Relaxed crystal structures

GaTe (P63/mmc), relaxed in r2SCAN:
{"group": "P6_3/mmc", "cell": {"a": 4.09, "c": 17.543}, "sites": [["Ga", "4f", "1/3", "2/3", 0.1806], ["Te", "4f", "1/3", "2/3", 0.609]]}

GaTe (C2/m), relaxed in r2SCAN:
{"group": "C2/m", "cell": {"a": 18.213, "b": 4.1, "c": 10.814, "beta": 107.44}, "sites": [["Ga", "4i", 0.0622, 0, 0.0832], ["Ga", "4i", 0.737, 0, 0.3039], ["Ga", "4i", 0.6388, 0, 0.4141], ["Te", "4i", 0.6515, 0, 0.056], ["Te", "4i", 0.0435, 0, 0.3215], ["Te", "4i", 0.3347, 0, 0.3307]]}

GaTe (P-3m1), relaxed in r2SCAN:
{"group": "P-3m1", "cell": {"a": 4.111, "c": 8.755}, "sites": [["Ga", "2c", 0, 0, 0.1385], ["Te", "2d", "1/3", "2/3", 0.2805]]}
